Relaxed structures from a DFT study of interstitial H in amorphous In-Ga-Zn oxide (In:Ga:Zn = 3:2:1)

They can include metastable forms and reference structures, such as a clean host or a free molecule. Learned potentials proposed many of the starting structures, and made any amorphous part.

A periodic cell (Ga24HIn36O102Zn12, charge +1), relaxed in r2SCAN:
175
Lattice="13.0278 0 0 0 13.0278 0 0 0 13.0278" pbc="T T T"
O 7.612 5.718 0.013
Ga 2.764 5.647 0.2
In 3.66 0.834 0.281
O 8.911 0.971 0.3
O 7.008 2.869 0.289
O 8.558 10.23 0.273
In 6.243 11.075 0.254
O 9.739 7.936 0.697
O 3.944 3.037 0.818
O 4.474 6.089 0.79
Ga 10.402 9.773 0.842
In 12.789 5.119 0.903
O 11.051 11.502 0.979
O 5.741 12.939 1.125
Ga 2.813 10.651 1.166
In 10.493 2.319 1.346
O 1.139 9.912 1.29
In 7.705 8.398 1.406
Zn 7.511 4.446 1.527
O 1.784 4.879 1.483
O 0.533 12.678 1.7
In 7.407 1.234 1.771
O 3.564 8.675 1.93
O 11.636 3.885 1.98
Ga 2.683 3.301 2.141
O 9.241 5.613 2.154
O 6.524 10.209 2.2
O 3.177 0.833 2.31
O 1.057 2.47 2.301
O 8.673 2.894 2.405
O 12.367 6.592 2.405
In 12.677 10.921 2.417
Ga 4.963 6.105 2.59
O 11.147 9.438 2.619
O 3.833 11.142 2.629
In 10.43 7.33 2.675
Ga 1.417 0.759 2.816
O 6.198 4.8 2.946
O 5.963 7.676 2.936
Ga 4.955 9.48 2.922
O 11.262 1.379 3.037
O 8.458 12.917 3.114
In 4.846 12.966 3.186
O 8.639 8.389 3.302
O 6.195 1.588 3.491
Zn 2.738 7.861 3.549
In 12.542 2.98 3.663
Ga 10.154 0.169 3.835
O 3.51 3.25 3.784
In 9.187 4.343 3.832
O 3.608 6.15 3.799
Zn 7.548 11.289 3.784
O 11.348 11.791 4.1
O 1.013 10.901 4.211
In 5.595 3.379 4.412
In 12.792 6.351 4.426
O 0.716 0.951 4.542
O 0.715 4.491 4.533
O 4.032 9.256 4.526
Zn 2.913 11.044 4.475
In 7.261 7.46 4.578
O 1.19 7.831 4.604
O 11.058 4.191 4.675
O 5.891 11.818 4.65
O 11.069 7.697 4.836
In 10.569 9.804 4.771
Zn 7.781 1.338 4.904
O 3.549 12.884 5
In 2.689 4.686 5.075
O 7.661 3.591 5.17
O 8.742 6.115 5.21
O 8.793 10.799 5.163
O 9.62 0.995 5.39
In 12.906 12.176 5.466
In 2.184 1.159 6.041
In 1.008 9.242 6.048
O 6.735 8.874 6.074
Ga 5.189 12.851 6.141
O 6.4 1.19 6.245
O 4.525 3.97 6.173
O 12.249 10.312 6.234
Ga 11.405 4.3 6.458
Ga 7.858 4.969 6.484
O 6.382 6.233 6.456
In 4.687 9.506 6.459
O 12.33 5.946 6.62
O 2.706 10.343 6.643
O 2.549 5.922 6.736
In 10.2 7.069 6.673
Zn 10.559 1.285 7.008
O 12.033 2.666 6.997
O 1.853 2.912 7.121
Zn 4.497 5.87 7.088
O 9.985 9.223 7.093
In 8.141 10.317 7.078
O 0.982 12.79 7.15
O 9.859 4.896 7.26
O 3.833 0.776 7.378
O 5.123 11.373 7.365
Ga 0.978 6.202 7.638
Ga 6.753 7.721 7.685
O 0.863 8.044 7.745
Zn 7.22 1.922 7.793
In 3.869 2.959 7.923
O 4.77 7.818 7.872
Zn 11.266 10.394 7.936
O 7.502 4.005 8.001
O 8.508 7.066 8
In 3.073 11.901 8.072
O 11.148 12.647 8.133
O 9.104 1.744 8.257
Ga 0.312 3.055 8.281
O 7.823 11.931 8.431
O 7.022 9.314 8.663
O 0.649 4.827 8.881
O 4.465 4.915 8.891
O 5.678 2.252 9.011
In 9.379 3.787 9.109
In 0.018 12.748 9.148
O 12.431 10.478 9.419
In 6.043 11.064 9.386
In 9.39 12.928 9.36
Ga 4.04 8.16 9.539
Zn 0.498 8.718 9.478
O 11.361 3.658 9.566
O 0.239 1.823 9.725
In 6.371 4.245 9.712
O 4.04 9.94 9.673
O 1.876 12.071 9.69
O 3.131 2.338 9.808
O 2.51 7.023 9.766
Ga 8.699 7.03 9.841
O 4.543 12.444 10.033
Ga 4.593 1.23 10.125
O 6.999 6.361 10.128
O 12.22 7.436 10.067
In 12.136 5.429 10.438
Ga 3.794 5.542 10.475
O 9.788 5.7 10.499
O 7.95 3.189 10.57
H 2.166 7.215 10.672
O 9.218 8.497 10.834
O 9.913 1.191 10.944
O 9.776 11.432 10.899
In 1.679 2.936 11.128
O 4.652 7.184 11.051
In 2.979 11.071 11.135
O 1.276 9.627 11.199
In 11.597 2.468 11.262
Ga 12.639 10.537 11.27
O 6.876 10.891 11.311
Ga 8.562 10.122 11.406
O 5.374 4.708 11.539
Zn 11.008 7.914 11.518
O 12.667 12.342 11.531
O 2.661 4.744 11.62
O 4.99 1.59 11.871
O 13.011 3.982 11.856
Ga 6.389 6.48 11.894
Ga 8.532 2.383 12.075
O 11.629 6.197 12.518
O 11.858 9.372 12.5
In 10.434 12.711 12.47
O 1.762 1.503 12.569
O 9.982 3.488 12.59
Ga 5.323 3.247 12.673
O 2.193 7.323 12.659
O 4.223 10.23 12.822
In 9.653 5.616 12.878
O 6.345 8.125 12.878
Zn 0.811 8.625 12.944
O 2.49 12.083 12.933
Ga 0.49 0.247 12.97
O 11.865 1.279 12.992
In 4.21 8.129 13.024

A periodic cell (Ga24HIn36O102Zn12, charge +1), relaxed in HSE06:
175
Lattice="13.0278 0 0 0 13.0278 0 0 0 13.0278" pbc="T T T"
In 4.231 8.116 0.011
Ga 2.762 5.651 0.18
In 3.624 0.848 0.28
O 8.911 0.979 0.317
O 6.993 2.846 0.289
O 8.589 10.23 0.279
In 6.211 11.095 0.254
O 9.752 7.939 0.695
O 3.915 3.038 0.792
O 4.458 6.085 0.805
Ga 10.43 9.771 0.833
In 12.777 5.14 0.913
O 11.08 11.5 0.957
O 5.764 12.945 1.138
Ga 2.836 10.655 1.156
O 1.158 9.931 1.282
In 10.48 2.328 1.352
O 1.765 4.888 1.449
In 7.724 8.439 1.385
Zn 7.503 4.441 1.527
O 0.544 12.691 1.688
In 7.411 1.237 1.784
O 3.575 8.676 1.934
O 11.649 3.876 1.954
Ga 2.674 3.326 2.123
O 9.25 5.609 2.161
O 6.52 10.202 2.169
O 3.181 0.826 2.307
O 1.067 2.479 2.323
O 8.667 2.903 2.408
O 12.346 6.588 2.427
In 12.694 10.931 2.402
Ga 4.954 6.119 2.602
O 11.163 9.452 2.617
O 3.851 11.145 2.617
In 10.42 7.336 2.665
Ga 1.423 0.767 2.818
O 6.183 4.807 2.94
Ga 4.962 9.48 2.918
O 11.263 1.406 3.041
O 5.95 7.682 2.966
O 8.474 12.937 3.131
In 4.85 12.972 3.177
O 8.632 8.38 3.268
O 6.188 1.599 3.495
In 12.536 3.013 3.645
Zn 2.745 7.881 3.571
O 3.519 3.298 3.748
Ga 10.171 0.194 3.849
In 9.171 4.354 3.834
O 3.596 6.164 3.804
Zn 7.572 11.31 3.806
O 11.354 11.805 4.104
O 1.025 10.916 4.183
In 5.587 3.392 4.396
In 12.791 6.387 4.433
O 0.742 0.935 4.545
O 0.701 4.519 4.525
O 4.044 9.282 4.532
Zn 2.924 11.05 4.461
In 7.274 7.483 4.564
O 1.182 7.862 4.618
O 5.901 11.835 4.627
O 11.031 4.166 4.672
O 11.042 7.707 4.832
In 10.597 9.813 4.764
Zn 7.781 1.341 4.911
O 3.563 12.885 5
In 2.68 4.691 5.055
O 7.646 3.609 5.163
O 8.717 6.129 5.215
O 8.8 10.745 5.173
O 9.626 0.995 5.404
In 12.931 12.163 5.441
In 2.182 1.127 6.057
O 6.734 8.858 6.07
In 1.023 9.241 6.084
Ga 5.197 12.84 6.131
O 4.502 3.944 6.16
O 12.266 10.308 6.216
O 6.422 1.154 6.264
Ga 11.385 4.312 6.447
Ga 7.842 4.971 6.487
O 6.369 6.218 6.482
In 4.693 9.501 6.464
O 12.308 5.958 6.596
O 2.53 5.897 6.726
In 10.177 7.08 6.665
O 2.712 10.335 6.662
Zn 10.555 1.289 7.028
O 12.013 2.691 7.009
O 1.854 2.878 7.123
Zn 4.48 5.855 7.095
O 10.004 9.219 7.118
In 8.162 10.284 7.096
O 0.964 12.777 7.14
O 9.846 4.91 7.256
O 3.831 0.762 7.377
O 5.131 11.362 7.355
Ga 0.956 6.19 7.617
Ga 6.743 7.708 7.674
Zn 7.211 1.917 7.809
O 0.859 8.027 7.752
In 3.861 2.948 7.921
O 4.76 7.822 7.87
Zn 11.287 10.42 7.926
O 7.505 4.001 8.007
O 8.505 7.084 8.006
In 3.104 11.892 8.078
O 11.155 12.647 8.164
O 9.096 1.731 8.278
Ga 0.317 3.046 8.265
O 7.856 11.885 8.456
O 6.999 9.306 8.645
O 0.61 4.823 8.851
O 4.463 4.901 8.895
O 5.662 2.257 9.017
In 9.364 3.781 9.104
In 0.036 12.749 9.147
O 12.441 10.472 9.423
In 6.058 11.054 9.392
In 9.398 12.923 9.373
Zn 0.487 8.701 9.489
O 11.322 3.659 9.591
Ga 4.064 8.159 9.551
O 0.225 1.824 9.71
In 6.37 4.241 9.712
O 4.064 9.935 9.695
O 1.89 12.059 9.671
O 3.118 2.329 9.803
O 2.532 7.037 9.787
Ga 8.691 7.037 9.845
O 4.559 12.441 10.008
Ga 4.581 1.225 10.121
O 7.004 6.343 10.136
O 12.235 7.411 10.097
In 12.124 5.415 10.439
Ga 3.801 5.54 10.476
O 9.789 5.724 10.513
O 7.947 3.192 10.572
H 2.204 7.225 10.695
O 9.209 8.508 10.83
O 9.764 11.449 10.92
O 9.896 1.189 10.958
In 1.669 2.931 11.121
O 4.668 7.171 11.057
In 2.983 11.068 11.128
O 1.283 9.646 11.2
In 11.577 2.468 11.264
Ga 12.646 10.549 11.269
O 6.872 10.88 11.332
Ga 8.566 10.128 11.421
O 5.373 4.689 11.537
Zn 11.001 7.905 11.52
O 12.675 12.35 11.526
O 2.658 4.741 11.606
O 13.004 3.969 11.828
O 4.958 1.573 11.873
Ga 6.398 6.452 11.899
Ga 8.525 2.383 12.079
O 11.62 6.173 12.53
O 11.866 9.372 12.485
In 10.409 12.716 12.484
O 1.736 1.495 12.555
O 9.97 3.482 12.598
Ga 5.315 3.225 12.667
O 2.218 7.334 12.652
O 4.235 10.206 12.818
In 9.652 5.601 12.871
O 6.357 8.077 12.9
Zn 0.839 8.649 12.932
O 2.547 12.08 12.919
Ga 0.445 0.271 12.971
O 11.834 1.282 12.988
O 7.625 5.672 13.021

A periodic cell (Ga24HIn36O102Zn12, charge -1), relaxed in r2SCAN:
175
Lattice="13.0278 0 0 0 13.0278 0 0 0 13.0278" pbc="T T T"
Ga 3.3 5.639 0.174
O 7.823 5.593 0.243
O 8.531 10.234 0.247
In 6.174 11.107 0.187
In 3.645 0.796 0.314
O 8.962 0.98 0.347
O 7.007 2.799 0.362
In 9.86 5.427 0.426
In 0.015 5.29 0.578
O 3.868 2.916 0.746
O 9.727 8.002 0.818
Ga 10.331 9.874 0.897
O 4.916 5.38 1.069
Zn 0.028 8.372 1.056
Ga 2.743 10.506 1.132
O 10.947 11.612 1.11
O 5.786 12.936 1.164
In 10.544 2.365 1.267
O 2.001 4.998 1.327
In 7.653 8.422 1.397
O 1 9.962 1.431
O 11.695 4.117 1.647
Zn 7.333 4.337 1.633
In 7.474 1.195 1.827
O 3.466 8.656 1.813
O 0.528 12.836 1.75
O 6.397 10.1 1.979
Ga 2.745 3.432 2.1
O 12.428 6.869 2.215
O 1.128 2.575 2.314
O 3.212 0.821 2.366
O 8.731 2.947 2.42
O 9.359 5.713 2.441
In 12.634 11.148 2.49
O 3.798 11.127 2.572
O 11.2 9.536 2.683
Ga 5.074 5.995 2.773
In 10.374 7.488 2.806
Ga 4.896 9.435 2.782
Ga 1.466 0.863 2.889
O 5.942 7.657 2.929
O 11.327 1.555 2.992
In 4.888 12.911 3.187
O 6.431 4.841 3.3
O 8.568 8.539 3.332
O 8.522 12.952 3.29
In 12.537 3.253 3.432
O 6.225 1.58 3.516
Zn 2.779 7.854 3.524
O 3.577 3.361 3.737
Ga 10.243 0.375 3.868
O 3.654 6.185 3.89
In 9.072 4.348 3.968
O 11.357 11.955 4.161
O 0.743 4.683 4.335
O 0.975 11.01 4.271
In 12.803 6.507 4.397
O 4.039 9.274 4.428
Zn 2.881 11.094 4.402
Zn 7.752 11.494 4.368
O 1.174 7.988 4.482
O 0.757 0.971 4.601
In 5.602 3.315 4.551
O 11.072 4.289 4.558
In 7.244 7.507 4.572
O 5.922 11.786 4.718
O 11.058 7.738 4.848
In 10.751 9.882 4.845
Zn 7.829 1.439 5
O 3.595 12.914 5.009
In 2.661 4.699 5.084
O 8.699 6.159 5.247
O 7.665 3.555 5.345
O 9.694 1.206 5.403
O 9.018 10.725 5.54
In 12.869 12.227 5.61
In 1.019 9.338 6.006
In 2.165 1.16 6.124
O 6.821 8.945 6.074
O 6.36 1.257 6.245
O 4.438 3.942 6.208
Ga 5.149 12.917 6.188
O 6.241 6.252 6.322
In 4.806 9.69 6.273
O 12.223 10.336 6.296
Ga 11.439 4.306 6.354
Ga 7.784 5.086 6.569
O 12.3 5.955 6.56
O 2.759 10.386 6.562
O 2.462 6.008 6.686
In 10.21 6.931 6.704
O 12.091 2.718 6.932
Zn 4.407 5.917 7.034
Zn 10.574 1.436 7.08
O 9.832 4.793 7.138
O 1.816 2.946 7.176
O 1.026 12.758 7.227
O 3.811 0.778 7.428
In 8.513 10.05 7.444
O 5.151 11.444 7.382
Ga 6.601 7.752 7.579
O 4.667 7.952 7.641
O 0.502 8.153 7.626
O 10.238 8.822 7.57
Zn 7.156 2.037 7.807
Ga 1.006 6.379 7.756
O 8.257 6.931 7.896
In 3.81 2.981 7.993
O 7.399 4.091 8.052
In 3.049 11.839 8.117
O 11.214 13.007 8.223
O 9.008 1.775 8.259
Ga 0.23 3.1 8.345
Zn 11.986 9.075 8.477
O 7.942 11.784 8.5
O 7.014 9.204 8.733
O 0.553 4.918 8.874
O 4.384 4.964 8.862
O 5.641 2.286 9.038
In 9.321 3.824 9.082
Ga 3.772 8.291 9.236
In 13.002 12.636 9.217
In 6.059 11.038 9.341
In 9.439 12.95 9.349
O 2.27 7.083 9.391
O 11.34 3.582 9.484
O 3.888 10.07 9.454
O 12.372 10.572 9.604
Ga 8.612 7.067 9.741
O 0.28 1.857 9.783
In 6.27 4.291 9.779
O 1.908 12.198 9.767
O 3.154 2.332 9.874
O 9.876 5.765 9.911
O 12.223 7.582 10.089
O 4.622 12.437 10.094
Ga 4.611 1.222 10.172
Ga 3.484 5.818 10.232
In 11.958 5.473 10.308
O 7.073 6.264 10.329
O 7.908 3.21 10.593
O 4.493 7.348 10.655
Zn 0.993 7.907 10.697
O 9.184 8.489 10.794
O 9.698 11.49 10.938
O 9.901 1.214 10.967
In 3.007 11.103 11.143
In 11.637 2.465 11.203
In 1.719 2.998 11.165
O 6.824 10.792 11.281
O 1.467 9.63 11.429
Ga 8.55 10.125 11.389
Ga 12.796 10.402 11.387
O 2.714 4.863 11.562
Zn 10.896 7.923 11.617
O 5.436 4.707 11.663
O 12.676 12.233 11.7
O 13.015 4.067 11.752
O 5.041 1.544 11.913
Ga 8.537 2.368 12.061
Ga 6.577 6.209 12.102
O 11.411 6.16 12.367
O 1.782 1.493 12.542
O 9.984 3.476 12.546
In 10.496 12.71 12.454
O 11.757 9.388 12.624
Ga 5.334 3.215 12.739
O 0.856 7.147 12.685
O 4.219 10.172 12.738
In 4.193 8.054 12.773
H 1.811 7.245 12.891
O 6.3 7.868 12.891
Ga 0.529 0.249 12.982
O 11.907 1.32 12.957
O 2.484 12.044 12.997

A periodic cell (Ga24HIn36O102Zn12, charge -1), relaxed in HSE06:
175
Lattice="13.0278 0 0 0 13.0278 0 0 0 13.0278" pbc="T T T"
Ga 3.306 5.627 0.156
O 8.55 10.232 0.246
In 6.135 11.119 0.173
In 3.607 0.801 0.312
O 7.835 5.566 0.252
O 8.97 0.993 0.37
O 6.995 2.775 0.365
In 9.863 5.416 0.439
In 0.014 5.292 0.553
O 3.844 2.912 0.719
O 9.735 8.008 0.812
Ga 10.341 9.88 0.89
O 4.897 5.358 1.084
Zn 0.028 8.38 1.051
Ga 2.751 10.504 1.123
O 10.965 11.614 1.095
O 5.818 12.93 1.178
In 10.536 2.373 1.278
O 1.989 4.996 1.296
In 7.662 8.441 1.369
O 1.002 9.975 1.419
O 11.712 4.118 1.625
Zn 7.312 4.32 1.633
O 0.539 12.849 1.747
In 7.482 1.194 1.843
O 3.458 8.667 1.812
O 6.38 10.077 1.926
Ga 2.745 3.449 2.081
O 12.425 6.887 2.229
O 3.219 0.821 2.362
O 1.141 2.589 2.352
O 8.725 2.962 2.425
O 9.402 5.713 2.446
O 3.815 11.136 2.549
In 12.641 11.159 2.474
O 11.196 9.558 2.683
Ga 5.062 6.005 2.77
In 10.373 7.504 2.794
Ga 4.895 9.436 2.771
Ga 1.475 0.872 2.894
O 5.918 7.665 2.945
O 11.329 1.591 3.002
In 4.896 12.92 3.178
O 6.422 4.859 3.3
O 8.55 8.515 3.293
O 8.542 12.986 3.315
In 12.534 3.3 3.411
O 6.218 1.599 3.515
Zn 2.779 7.883 3.537
O 3.592 3.415 3.703
Ga 10.265 0.405 3.891
O 3.646 6.208 3.887
In 9.069 4.365 3.966
O 0.991 11.004 4.24
O 11.372 11.973 4.155
O 0.73 4.714 4.339
In 12.798 6.54 4.396
O 4.041 9.314 4.424
Zn 2.894 11.102 4.383
Zn 7.781 11.519 4.39
In 5.599 3.336 4.534
O 1.182 7.992 4.52
O 0.798 0.942 4.611
O 11.053 4.261 4.564
In 7.242 7.511 4.551
O 5.947 11.817 4.692
O 11.041 7.754 4.833
In 10.771 9.897 4.833
Zn 7.839 1.462 5.01
O 3.611 12.91 5.007
In 2.66 4.722 5.053
O 8.681 6.171 5.247
O 7.659 3.57 5.333
O 9.705 1.197 5.432
O 9.022 10.676 5.542
In 12.91 12.209 5.572
O 6.79 8.924 6.043
In 1.026 9.336 6.037
In 2.173 1.132 6.146
O 4.415 3.912 6.192
Ga 5.167 12.902 6.174
O 6.392 1.221 6.269
O 6.237 6.234 6.339
In 4.789 9.667 6.283
O 12.241 10.337 6.259
Ga 11.426 4.322 6.352
O 12.276 5.974 6.535
Ga 7.782 5.086 6.572
O 2.755 10.373 6.586
O 2.456 5.974 6.691
In 10.194 6.941 6.687
O 12.076 2.749 6.957
Zn 4.406 5.891 7.042
Zn 10.578 1.445 7.113
O 9.821 4.813 7.137
O 1.819 2.905 7.2
O 1.015 12.739 7.217
O 3.819 0.759 7.425
O 5.159 11.424 7.365
In 8.538 10.046 7.46
Ga 6.599 7.751 7.552
O 4.665 7.945 7.64
O 0.502 8.143 7.636
O 10.244 8.81 7.582
Ga 0.997 6.37 7.743
Zn 7.154 2.03 7.828
O 8.25 6.948 7.899
In 3.809 2.97 7.994
O 7.404 4.091 8.061
In 3.078 11.83 8.122
O 9.006 1.775 8.29
Ga 0.242 3.098 8.342
O 11.216 13.026 8.275
Zn 11.983 9.039 8.523
O 7.973 11.763 8.526
O 7.006 9.218 8.692
O 0.513 4.925 8.852
O 4.386 4.944 8.867
O 5.631 2.29 9.05
In 9.31 3.835 9.091
Ga 3.784 8.284 9.239
In 13.01 12.615 9.202
In 6.072 11.036 9.334
O 2.281 7.081 9.396
In 9.443 12.96 9.371
O 11.307 3.586 9.517
O 3.895 10.061 9.46
O 12.367 10.569 9.613
Ga 8.603 7.07 9.741
O 1.91 12.175 9.748
O 0.271 1.873 9.789
In 6.274 4.287 9.784
O 3.146 2.319 9.872
O 9.872 5.778 9.902
O 12.222 7.568 10.108
O 4.628 12.429 10.06
Ga 4.602 1.212 10.168
Ga 3.489 5.816 10.227
In 11.939 5.467 10.306
O 7.084 6.245 10.346
O 7.908 3.214 10.604
O 4.503 7.336 10.646
Zn 0.999 7.902 10.7
O 9.171 8.5 10.787
O 9.89 1.219 10.991
O 9.688 11.51 10.958
In 2.997 11.087 11.133
In 11.631 2.467 11.207
In 1.715 2.989 11.16
O 6.82 10.794 11.287
O 1.455 9.636 11.42
Ga 8.551 10.137 11.397
Ga 12.792 10.412 11.394
O 2.724 4.846 11.544
Zn 10.882 7.916 11.628
O 13.017 4.068 11.739
O 5.45 4.681 11.673
O 12.672 12.239 11.709
O 5.011 1.512 11.917
Ga 8.54 2.373 12.072
Ga 6.59 6.177 12.114
O 11.398 6.146 12.37
O 1.756 1.492 12.539
In 10.481 12.722 12.467
O 9.98 3.475 12.567
O 11.756 9.389 12.619
Ga 5.328 3.181 12.731
O 0.857 7.148 12.692
O 4.215 10.147 12.717
In 4.21 8.038 12.774
H 1.804 7.242 12.904
O 6.307 7.829 12.905
Ga 0.491 0.27 12.987
O 11.887 1.33 12.958
O 2.522 12.035 12.981

A periodic cell (Ga24HIn36O102Zn12, charge -1), relaxed in r2SCAN:
175
Lattice="13.0278 0 0 0 13.0278 0 0 0 13.0278" pbc="T T T"
Zn 0.705 8.598 0.038
Ga 2.783 5.608 0.09
O 7.591 5.896 0.169
In 6.229 11.029 0.237
In 3.678 0.801 0.326
O 8.969 0.99 0.348
O 7.051 2.832 0.33
O 8.574 10.146 0.279
O 4.479 6.105 0.695
O 9.735 7.856 0.684
O 3.997 2.976 0.843
In 12.815 5.146 0.873
Ga 10.384 9.738 0.856
O 11.01 11.492 1.03
Ga 2.779 10.632 1.173
O 5.771 12.908 1.167
In 7.661 8.254 1.306
In 10.506 2.364 1.365
O 1.825 4.799 1.376
O 1.103 9.909 1.386
Zn 7.575 4.434 1.543
O 0.501 12.725 1.742
In 7.447 1.186 1.815
O 3.543 8.7 1.836
O 11.712 3.88 1.976
Ga 2.697 3.285 2.122
O 9.261 5.528 2.215
O 6.518 10.163 2.159
O 3.205 0.778 2.36
O 1.095 2.44 2.369
O 12.386 6.585 2.396
In 12.639 10.966 2.431
O 8.683 2.846 2.478
Ga 4.945 6.056 2.502
O 11.15 9.405 2.621
O 3.836 11.123 2.631
In 10.414 7.272 2.66
Ga 4.96 9.422 2.838
Ga 1.448 0.731 2.885
O 6.174 4.754 2.907
O 5.949 7.611 2.854
O 11.252 1.39 3.06
O 8.595 8.326 3.217
O 8.463 12.837 3.169
In 4.896 12.909 3.23
Zn 2.728 7.832 3.443
O 6.224 1.539 3.556
In 12.559 2.976 3.678
O 3.553 6.101 3.671
O 3.512 3.248 3.773
Ga 10.149 0.184 3.871
In 9.175 4.299 3.912
Zn 7.59 11.235 3.929
O 11.345 11.803 4.127
O 1.008 10.96 4.206
In 5.565 3.368 4.396
In 12.795 6.357 4.446
O 4.072 9.146 4.438
Zn 2.921 11.07 4.443
O 0.714 4.498 4.545
In 7.242 7.425 4.516
O 1.172 7.868 4.49
O 0.729 0.93 4.61
O 11.065 4.158 4.706
O 11.018 7.614 4.786
In 10.679 9.738 4.767
O 5.881 11.693 4.75
Zn 7.77 1.376 4.995
O 3.613 12.915 5.023
In 2.691 4.688 5.068
O 7.599 3.572 5.222
O 8.689 6.068 5.23
O 8.918 10.704 5.244
O 9.618 1.038 5.419
In 12.869 12.157 5.532
In 1.101 9.271 5.937
O 6.853 8.88 6.013
In 2.205 1.092 6.115
O 4.497 3.959 6.174
O 12.268 10.239 6.203
O 6.418 1.122 6.343
In 4.833 9.605 6.28
Ga 5.175 12.819 6.251
O 6.289 6.248 6.363
O 2.794 10.396 6.441
Ga 11.462 4.329 6.483
Ga 7.75 4.989 6.523
O 12.322 5.985 6.645
O 2.525 6.061 6.622
In 10.176 6.935 6.662
Zn 10.558 1.422 7.039
O 12.099 2.718 7.025
O 1.899 2.893 7.133
Zn 4.439 5.951 7.095
O 10.164 8.959 7.227
In 8.435 10.225 7.19
O 1.021 12.686 7.177
O 9.85 4.827 7.252
O 3.831 0.683 7.467
O 5.137 11.316 7.465
Ga 6.743 7.754 7.599
O 0.556 8.233 7.688
Ga 1.126 6.411 7.784
O 4.825 7.969 7.79
Zn 7.203 1.96 7.87
In 3.901 2.937 7.95
O 8.386 6.913 7.993
Zn 11.862 9.433 8.03
O 7.41 4.061 8.06
In 2.987 11.737 8.134
O 11.226 12.98 8.188
O 9.079 1.829 8.301
Ga 0.382 3.104 8.293
O 7.979 11.888 8.457
O 7.24 9.275 8.631
O 0.722 4.877 8.877
O 4.376 4.934 8.867
O 5.661 2.221 9.076
In 9.331 3.878 9.155
O 2.405 7.101 9.24
In 0.006 12.753 9.175
O 2.861 9.853 9.332
O 12.499 10.562 9.428
In 6.208 11.022 9.387
In 9.491 12.98 9.371
Ga 4.058 8.434 9.451
O 11.324 3.795 9.624
Zn 1.08 8.64 9.688
O 0.237 1.923 9.764
O 3.139 2.272 9.81
In 6.257 4.297 9.781
Ga 8.548 7.112 9.85
O 1.926 12.417 9.791
O 12.4 7.531 10.044
Ga 4.55 1.105 10.116
H 5.189 9.488 10.085
O 4.578 12.283 10.073
Ga 3.352 5.809 10.159
O 6.893 6.402 10.24
In 12.256 5.504 10.441
O 9.723 5.842 10.524
O 7.924 3.275 10.624
O 9.242 8.569 10.764
O 4.367 7.212 10.943
O 9.883 11.482 10.938
O 9.91 1.262 10.985
In 1.714 2.917 11.136
In 2.866 11.117 11.127
In 11.614 2.54 11.266
Ga 12.583 10.525 11.267
O 7.013 11.048 11.344
Zn 11.034 7.929 11.385
O 1.229 9.695 11.448
Ga 8.652 10.187 11.425
O 2.676 4.772 11.478
O 12.651 12.336 11.611
O 5.434 4.666 11.657
O 4.99 1.509 11.867
O 0.029 4.019 11.87
Ga 6.235 6.405 11.996
Ga 8.56 2.394 12.08
O 11.653 6.228 12.472
O 11.772 9.364 12.502
In 10.507 12.753 12.513
O 1.792 1.538 12.628
O 9.967 3.552 12.622
Ga 5.367 3.165 12.676
O 4.171 10.273 12.748
In 9.63 5.695 12.793
O 2.065 7.279 12.794
O 6.213 8.153 12.801
In 4.064 8.154 12.887
Ga 0.528 0.26 12.999
O 11.9 1.342 13
O 2.437 12.102 12.987
